Relaxed point defects in HgTiO3 (R-3c)

Each is one defect in a periodic cell, named by the atoms that it adds and removes. Nearby atoms may have rearranged, and its site needn't be the most stable one. Unless it was free, the lattice is the bulk crystal's, which may come from another functional.

One O vacancy (Hg16O47Ti16), relaxed in r2SCAN:
79
Lattice="5.3851 9.3273 0 0 -18.6545 0 0 6.2182 -9.094" pbc="T T T"
Ti 5.345 6.195 -8.986
O 1.176 4.987 -8.11
O 0.442 -10.864 -7.987
O 1.103 -4.248 -7.99
O 3.827 -3.492 -7.959
O 0.412 -1.574 -7.965
O 3.785 0.352 -7.956
O 3.218 3.034 -7.984
O 3.789 9.695 -7.97
Hg 5.358 12.423 -7.977
O 1.104 -8.197 -7.928
Hg 0.14 -6.223 -7.942
O 3.124 -6.222 -7.939
Hg 2.656 -1.577 -7.929
O 1.095 1.14 -7.949
O 3.771 5.821 -7.918
Hg 2.672 7.753 -7.85
Ti 5.319 -0.023 -6.91
Ti 2.737 4.408 -6.925
Ti 2.864 -4.619 -6.769
Ti 0.037 0.067 -6.8
O 1.537 3.443 -5.783
Hg 0.84 -12.436 -5.684
Hg 2.663 -7.716 -5.745
O 1.513 -5.782 -5.686
O 4.255 -5.063 -5.684
Hg 0.015 -3.109 -5.684
O 2.23 -3.109 -5.684
O 4.255 -1.155 -5.684
O 1.513 -0.436 -5.681
O 4.894 1.598 -5.704
O 4.148 4.345 -5.656
O 4.148 8.091 -5.711
O 4.894 10.838 -5.663
O 1.537 -9.661 -5.584
Hg 2.663 1.498 -5.623
Ti 0.037 -6.286 -4.568
Ti 2.864 -1.599 -4.598
Ti 5.319 -6.196 -4.458
Ti 2.737 -10.626 -4.443
Hg 2.672 4.683 -3.518
O 0.442 -14.009 -3.381
O 3.218 -9.252 -3.383
O 1.095 -7.358 -3.419
O 3.785 -6.57 -3.411
O 0.412 -4.645 -3.403
Hg 2.656 -4.641 -3.439
O 3.827 -2.726 -3.409
O 1.103 -1.97 -3.378
Hg 0.14 0.005 -3.426
O 3.124 0.004 -3.428
Hg 5.358 0.014 -3.39
O 1.104 1.979 -3.44
O 3.789 2.741 -3.398
O 3.771 6.615 -3.45
O 1.176 -11.206 -3.257
Ti 5.345 6.241 -2.382
Ti 2.744 1.595 -2.258
Ti 0.042 -12.377 -2.239
Ti 2.673 -7.779 -2.15
O 1.54 -8.928 -1.168
O 4.212 -4.313 -1.157
Hg 2.664 -1.531 -1.22
O 1.51 0.419 -1.184
O 4.877 7.798 -1.165
Hg 0.015 -15.545 -1.137
O 1.51 -12.856 -1.09
Hg 2.664 -10.905 -1.053
O 4.212 -8.124 -1.117
O 2.183 -6.218 -1.137
O 1.54 -3.508 -1.106
O 4.877 -1.58 -1.109
O 4.218 1.158 -1.14
O 2.232 3.109 -1.137
Hg 5.332 3.109 -1.137
O 4.218 5.06 -1.134
Ti 2.673 -4.658 -0.123
Ti 0.042 -0.059 -0.034
Ti 2.744 4.623 -0.015
